Relaxed structures from a DFT study of these cases:
- HfI4 adsorbed on bare Pt(111)
- the reaction HfI4 → HfI3* + I* on bare Pt(111)

They can include metastable forms and reference structures, such as a clean host or a free molecule. Learned potentials proposed many of the starting structures, and made any amorphous part.

A slab (HfI4Pt64), relaxed in r2SCAN+rVV10 with the first 32 atoms held:
69
Lattice="11.1024 0 0 -5.5512 9.615 0 0 0 25" pbc="T T F"
Pt 0 1.602 6
Pt 2.776 1.602 6
Pt 5.551 1.602 6
Pt 8.327 1.602 6
Pt -1.388 4.006 6
Pt 1.388 4.006 6
Pt 4.163 4.006 6
Pt 6.939 4.006 6
Pt -2.776 6.41 6
Pt 0 6.41 6
Pt 2.776 6.41 6
Pt 5.551 6.41 6
Pt -4.163 8.814 6
Pt -1.388 8.814 6
Pt 1.388 8.814 6
Pt 4.163 8.814 6
Pt 1.388 0.801 8.266
Pt 4.163 0.801 8.266
Pt 6.939 0.801 8.266
Pt 9.715 0.801 8.266
Pt 0 3.205 8.266
Pt 2.776 3.205 8.266
Pt 5.551 3.205 8.266
Pt 8.327 3.205 8.266
Pt -1.388 5.609 8.266
Pt 1.388 5.609 8.266
Pt 4.163 5.609 8.266
Pt 6.939 5.609 8.266
Pt -2.776 8.012 8.266
Pt 0 8.012 8.266
Pt 2.776 8.012 8.266
Pt 5.551 8.012 8.266
Pt 0.001 0 10.521
Pt 5.544 0.015 10.495
Pt 1.385 2.399 10.492
Pt 6.946 2.392 10.518
Pt 9.698 2.394 10.541
Pt -2.767 4.813 10.5
Pt 0.004 4.823 10.527
Pt 2.785 4.794 10.495
Pt 5.545 4.819 10.518
Pt -1.372 7.207 10.527
Pt 1.382 7.208 10.501
Pt 4.169 7.224 10.523
Pt 6.921 7.201 10.542
Pt -2.782 9.614 10.492
Pt 2.79 9.613 10.522
Pt 4.195 2.422 10.596
Pt 6.977 4.028 12.745
Pt 0.038 1.604 12.82
Pt 2.754 1.59 12.81
Pt 8.406 1.656 12.841
Pt -1.359 4.02 12.802
Pt 1.391 3.978 12.776
Pt -2.749 6.428 12.802
Pt 2.735 6.411 12.759
Pt 5.636 6.451 12.843
Pt -4.142 8.846 12.82
Pt -1.41 8.83 12.776
Pt 1.369 8.777 12.758
Pt 5.531 1.595 12.868
Pt 4.147 3.992 12.867
Pt -0.026 6.394 12.91
Pt 4.212 8.842 12.909
Hf 2.818 8.036 14.924
I 6.997 1.174 15.139
I 4.517 5.474 15.14
I 0.359 6.616 15.545
I 4.025 8.739 17.291

A slab (HfI4Pt64), relaxed in r2SCAN+rVV10 with the first 32 atoms held:
69
Lattice="11.1024 0 0 -5.5512 9.615 0 0 0 25" pbc="T T F"
Pt 0 1.602 6
Pt 2.776 1.602 6
Pt 5.551 1.602 6
Pt 8.327 1.602 6
Pt -1.388 4.006 6
Pt 1.388 4.006 6
Pt 4.163 4.006 6
Pt 6.939 4.006 6
Pt -2.776 6.41 6
Pt 0 6.41 6
Pt 2.776 6.41 6
Pt 5.551 6.41 6
Pt -4.163 8.814 6
Pt -1.388 8.814 6
Pt 1.388 8.814 6
Pt 4.163 8.814 6
Pt 1.388 0.801 8.266
Pt 4.163 0.801 8.266
Pt 6.939 0.801 8.266
Pt 9.715 0.801 8.266
Pt 0 3.205 8.266
Pt 2.776 3.205 8.266
Pt 5.551 3.205 8.266
Pt 8.327 3.205 8.266
Pt -1.388 5.609 8.266
Pt 1.388 5.609 8.266
Pt 4.163 5.609 8.266
Pt 6.939 5.609 8.266
Pt -2.776 8.012 8.266
Pt 0 8.012 8.266
Pt 2.776 8.012 8.266
Pt 5.551 8.012 8.266
Pt 0.005 0.003 10.493
Pt 8.321 0.003 10.492
Pt -1.389 2.418 10.513
Pt 1.383 2.42 10.524
Pt 4.163 2.404 10.503
Pt 6.942 2.42 10.524
Pt -2.773 4.811 10.537
Pt -0.005 4.81 10.537
Pt 2.758 4.803 10.524
Pt 5.566 4.802 10.524
Pt -4.153 7.205 10.514
Pt -1.389 7.207 10.538
Pt 1.375 7.205 10.513
Pt 4.163 7.205 10.493
Pt -2.764 9.603 10.524
Pt -0.013 9.604 10.524
Pt -0.019 1.585 12.783
Pt 2.765 1.599 12.77
Pt 5.557 1.598 12.769
Pt 8.34 1.585 12.782
Pt 4.161 4.017 12.77
Pt 2.781 6.434 12.783
Pt 5.541 6.433 12.784
Pt -4.19 8.809 12.784
Pt 1.409 8.809 12.783
Pt 4.161 8.814 12.787
Pt -1.39 3.997 12.875
Pt 1.398 3.999 12.875
Pt 6.924 4 12.875
Pt -2.786 6.415 12.879
Pt 0.006 6.415 12.876
Pt -1.391 8.829 12.875
Hf -1.393 5.612 15.089
I 1.096 4.17 15.463
I 7.222 4.168 15.463
I -1.387 8.488 15.464
I -1.392 5.612 17.896

A slab (HfI4Pt64), relaxed in r2SCAN+rVV10 with the first 32 atoms held:
69
Lattice="11.1024 0 0 -5.5512 9.615 0 0 0 25" pbc="T T F"
Pt 0 1.602 6
Pt 2.776 1.602 6
Pt 5.551 1.602 6
Pt 8.327 1.602 6
Pt -1.388 4.006 6
Pt 1.388 4.006 6
Pt 4.163 4.006 6
Pt 6.939 4.006 6
Pt -2.776 6.41 6
Pt 0 6.41 6
Pt 2.776 6.41 6
Pt 5.551 6.41 6
Pt -4.163 8.814 6
Pt -1.388 8.814 6
Pt 1.388 8.814 6
Pt 4.163 8.814 6
Pt 1.388 0.801 8.266
Pt 4.163 0.801 8.266
Pt 6.939 0.801 8.266
Pt 9.715 0.801 8.266
Pt 0 3.205 8.266
Pt 2.776 3.205 8.266
Pt 5.551 3.205 8.266
Pt 8.327 3.205 8.266
Pt -1.388 5.609 8.266
Pt 1.388 5.609 8.266
Pt 4.163 5.609 8.266
Pt 6.939 5.609 8.266
Pt -2.776 8.012 8.266
Pt 0 8.012 8.266
Pt 2.776 8.012 8.266
Pt 5.551 8.012 8.266
Pt 8.314 0 10.492
Pt 11.095 0.011 10.491
Pt 1.374 2.421 10.534
Pt 4.156 2.395 10.501
Pt 6.929 2.422 10.538
Pt 9.702 2.409 10.523
Pt -0.017 4.799 10.541
Pt 2.749 4.802 10.516
Pt 5.553 4.807 10.514
Pt 8.327 4.798 10.526
Pt -1.393 7.208 10.523
Pt 1.377 7.206 10.503
Pt 4.181 7.192 10.534
Pt 6.933 7.206 10.502
Pt -2.764 9.602 10.529
Pt -0.017 9.601 10.526
Pt -0.042 1.583 12.804
Pt 2.738 1.592 12.783
Pt 5.523 1.566 12.795
Pt 8.317 1.561 12.811
Pt 6.898 3.905 12.831
Pt 4.127 3.982 12.751
Pt -2.759 6.439 12.783
Pt 2.734 6.426 12.782
Pt 5.488 6.443 12.838
Pt -4.21 8.828 12.766
Pt 1.387 8.804 12.792
Pt 4.127 8.826 12.793
Pt -1.435 3.957 12.923
Pt 1.368 3.993 12.882
Pt -0.007 6.411 12.851
Pt -1.401 8.831 12.903
Hf -1.429 5.543 15.008
I 6.572 5.369 15.082
I 1.189 4.343 15.474
I -1.334 8.395 15.512
I -1.839 4.918 17.689

A slab (HfI4Pt64), relaxed in r2SCAN+rVV10 with the first 32 atoms held:
69
Lattice="11.1024 0 0 -5.5512 9.615 0 0 0 25" pbc="T T F"
Pt 0 1.602 6
Pt 2.776 1.602 6
Pt 5.551 1.602 6
Pt 8.327 1.602 6
Pt -1.388 4.006 6
Pt 1.388 4.006 6
Pt 4.163 4.006 6
Pt 6.939 4.006 6
Pt -2.776 6.41 6
Pt 0 6.41 6
Pt 2.776 6.41 6
Pt 5.551 6.41 6
Pt -4.163 8.814 6
Pt -1.388 8.814 6
Pt 1.388 8.814 6
Pt 4.163 8.814 6
Pt 1.388 0.801 8.266
Pt 4.163 0.801 8.266
Pt 6.939 0.801 8.266
Pt 9.715 0.801 8.266
Pt 0 3.205 8.266
Pt 2.776 3.205 8.266
Pt 5.551 3.205 8.266
Pt 8.327 3.205 8.266
Pt -1.388 5.609 8.266
Pt 1.388 5.609 8.266
Pt 4.163 5.609 8.266
Pt 6.939 5.609 8.266
Pt -2.776 8.012 8.266
Pt 0 8.012 8.266
Pt 2.776 8.012 8.266
Pt 5.551 8.012 8.266
Pt 2.776 0.011 10.5
Pt 5.551 0.016 10.501
Pt 11.088 0.009 10.546
Pt -1.371 2.394 10.538
Pt 1.383 2.398 10.506
Pt 4.147 2.406 10.545
Pt 6.934 2.406 10.503
Pt -0.013 4.825 10.51
Pt 2.784 4.802 10.508
Pt 5.54 4.821 10.546
Pt 8.312 4.8 10.501
Pt -1.381 7.207 10.533
Pt 1.365 7.213 10.508
Pt 4.167 7.218 10.506
Pt 6.929 7.205 10.501
Pt 2.793 9.605 10.539
Pt -4.144 8.802 12.749
Pt 2.81 1.603 12.841
Pt 5.563 1.607 12.82
Pt 8.29 1.623 12.808
Pt -1.436 4.02 12.785
Pt 1.353 4.035 12.757
Pt 6.94 3.992 12.82
Pt -2.791 6.407 12.792
Pt 2.733 6.428 12.754
Pt 5.566 6.378 12.844
Pt -1.394 8.826 12.791
Pt 1.351 8.847 12.786
Pt -0.04 1.643 12.872
Pt 4.202 3.981 12.92
Pt -0.046 6.436 12.901
Pt 4.108 8.827 12.873
Hf 2.796 4.811 14.905
I 1.426 1.978 15.171
I 4.562 7.404 15.176
I 0.334 6.22 15.539
I 3.969 4.125 17.292

A slab (HfI4Pt64), relaxed in r2SCAN+rVV10 with the first 32 atoms held:
69
Lattice="11.1024 0 0 -5.5512 9.615 0 0 0 25" pbc="T T F"
Pt 0 1.602 6
Pt 2.776 1.602 6
Pt 5.551 1.602 6
Pt 8.327 1.602 6
Pt -1.388 4.006 6
Pt 1.388 4.006 6
Pt 4.163 4.006 6
Pt 6.939 4.006 6
Pt -2.776 6.41 6
Pt 0 6.41 6
Pt 2.776 6.41 6
Pt 5.551 6.41 6
Pt -4.163 8.814 6
Pt -1.388 8.814 6
Pt 1.388 8.814 6
Pt 4.163 8.814 6
Pt 1.388 0.801 8.266
Pt 4.163 0.801 8.266
Pt 6.939 0.801 8.266
Pt 9.715 0.801 8.266
Pt 0 3.205 8.266
Pt 2.776 3.205 8.266
Pt 5.551 3.205 8.266
Pt 8.327 3.205 8.266
Pt -1.388 5.609 8.266
Pt 1.388 5.609 8.266
Pt 4.163 5.609 8.266
Pt 6.939 5.609 8.266
Pt -2.776 8.012 8.266
Pt 0 8.012 8.266
Pt 2.776 8.012 8.266
Pt 5.551 8.012 8.266
Pt 2.787 0.004 10.528
Pt 5.551 0 10.544
Pt 8.316 0.004 10.528
Pt 1.404 2.394 10.519
Pt 4.165 2.391 10.529
Pt 6.938 2.391 10.528
Pt 9.699 2.395 10.519
Pt -2.777 4.808 10.502
Pt 0 4.826 10.519
Pt 2.777 4.808 10.503
Pt 5.551 4.802 10.498
Pt -4.159 7.213 10.498
Pt -1.378 7.218 10.528
Pt 1.378 7.218 10.529
Pt 4.159 7.213 10.499
Pt -5.551 9.613 10.503
Pt 0 1.599 12.777
Pt -1.39 4.007 12.776
Pt 1.391 4.007 12.777
Pt 4.175 4.021 12.782
Pt 6.928 4.021 12.782
Pt -2.794 6.411 12.782
Pt 2.795 6.411 12.782
Pt 5.552 6.409 12.789
Pt -4.171 8.796 12.782
Pt 4.172 8.796 12.782
Pt 2.763 1.609 12.872
Pt 5.551 1.615 12.876
Pt 8.34 1.609 12.872
Pt 0 6.395 12.873
Pt -1.398 8.807 12.873
Pt 1.399 8.807 12.874
Hf 5.555 0.003 15.079
I 3.057 1.433 15.462
I 8.049 1.439 15.463
I -0.003 6.74 15.463
I 5.56 0 17.886

A slab (HfI4Pt64), relaxed in r2SCAN+rVV10 with the first 32 atoms held:
69
Lattice="11.1024 0 0 -5.5512 9.615 0 0 0 25" pbc="T T F"
Pt 0 1.602 6
Pt 2.776 1.602 6
Pt 5.551 1.602 6
Pt 8.327 1.602 6
Pt -1.388 4.006 6
Pt 1.388 4.006 6
Pt 4.163 4.006 6
Pt 6.939 4.006 6
Pt -2.776 6.41 6
Pt 0 6.41 6
Pt 2.776 6.41 6
Pt 5.551 6.41 6
Pt -4.163 8.814 6
Pt -1.388 8.814 6
Pt 1.388 8.814 6
Pt 4.163 8.814 6
Pt 1.388 0.801 8.266
Pt 4.163 0.801 8.266
Pt 6.939 0.801 8.266
Pt 9.715 0.801 8.266
Pt 0 3.205 8.266
Pt 2.776 3.205 8.266
Pt 5.551 3.205 8.266
Pt 8.327 3.205 8.266
Pt -1.388 5.609 8.266
Pt 1.388 5.609 8.266
Pt 4.163 5.609 8.266
Pt 6.939 5.609 8.266
Pt -2.776 8.012 8.266
Pt 0 8.012 8.266
Pt 2.776 8.012 8.266
Pt 5.551 8.012 8.266
Pt 2.777 0.013 10.504
Pt 5.551 0.018 10.503
Pt 11.087 0.006 10.545
Pt -1.367 2.394 10.543
Pt 1.385 2.394 10.504
Pt 6.934 2.408 10.504
Pt -0.014 4.828 10.504
Pt 2.786 4.809 10.511
Pt 5.542 4.819 10.541
Pt 8.314 4.802 10.5
Pt -1.378 7.212 10.533
Pt 1.371 7.211 10.519
Pt 4.163 7.217 10.507
Pt 6.929 7.205 10.501
Pt 2.787 9.609 10.53
Pt 4.143 2.408 10.55
Pt 1.345 4.027 12.741
Pt 5.565 1.614 12.822
Pt 8.29 1.625 12.807
Pt -1.436 4.026 12.786
Pt 6.946 3.999 12.818
Pt -2.783 6.415 12.792
Pt 2.735 6.42 12.783
Pt 5.581 6.394 12.835
Pt -4.14 8.803 12.752
Pt -1.389 8.834 12.795
Pt 1.358 8.851 12.786
Pt -0.042 1.648 12.879
Pt 2.815 1.618 12.856
Pt 4.214 3.998 12.919
Pt -0.042 6.437 12.903
Pt 4.119 8.835 12.854
Hf 2.735 4.679 14.908
I 1.374 1.87 15.185
I 4.464 7.284 15.162
I 0.313 6.165 15.54
I 3.924 3.971 17.281

A slab (HfI4Pt64), relaxed in r2SCAN+rVV10 with the first 32 atoms held:
69
Lattice="11.1024 0 0 -5.5512 9.615 0 0 0 25" pbc="T T F"
Pt 0 1.602 6
Pt 2.776 1.602 6
Pt 5.551 1.602 6
Pt 8.327 1.602 6
Pt -1.388 4.006 6
Pt 1.388 4.006 6
Pt 4.163 4.006 6
Pt 6.939 4.006 6
Pt -2.776 6.41 6
Pt 0 6.41 6
Pt 2.776 6.41 6
Pt 5.551 6.41 6
Pt -4.163 8.814 6
Pt -1.388 8.814 6
Pt 1.388 8.814 6
Pt 4.163 8.814 6
Pt 1.388 0.801 8.266
Pt 4.163 0.801 8.266
Pt 6.939 0.801 8.266
Pt 9.715 0.801 8.266
Pt 0 3.205 8.266
Pt 2.776 3.205 8.266
Pt 5.551 3.205 8.266
Pt 8.327 3.205 8.266
Pt -1.388 5.609 8.266
Pt 1.388 5.609 8.266
Pt 4.163 5.609 8.266
Pt 6.939 5.609 8.266
Pt -2.776 8.012 8.266
Pt 0 8.012 8.266
Pt 2.776 8.012 8.266
Pt 5.551 8.012 8.266
Pt 0.003 0.023 10.528
Pt -1.383 2.403 10.509
Pt 4.157 2.395 10.527
Pt 6.928 2.409 10.49
Pt -2.755 4.798 10.527
Pt 0.005 4.799 10.522
Pt 2.752 4.789 10.546
Pt 5.549 4.828 10.53
Pt -1.395 7.208 10.517
Pt 1.393 7.205 10.501
Pt 4.184 7.196 10.523
Pt 6.935 7.201 10.523
Pt -2.767 9.61 10.53
Pt -0.001 9.606 10.505
Pt 2.776 9.602 10.492
Pt 1.407 2.39 10.558
Pt -0.017 1.483 12.807
Pt 5.579 1.573 12.797
Pt 8.293 1.568 12.762
Pt 4.205 3.992 12.8
Pt 6.904 3.981 12.798
Pt -1.502 4.053 12.786
Pt 1.486 4.062 12.829
Pt 0.025 6.426 12.792
Pt 2.785 6.438 12.805
Pt -4.162 8.789 12.822
Pt 1.392 8.806 12.806
Pt 4.134 8.784 12.791
Pt 2.826 1.571 12.894
Pt -2.778 6.397 12.872
Pt 5.541 6.402 12.923
Pt -1.331 8.79 12.864
I -0.089 3.23 14.845
Hf -2.668 7.938 14.944
I 3.059 1.133 15.565
I 5.861 6.759 15.567
I -0.952 6.856 16.754
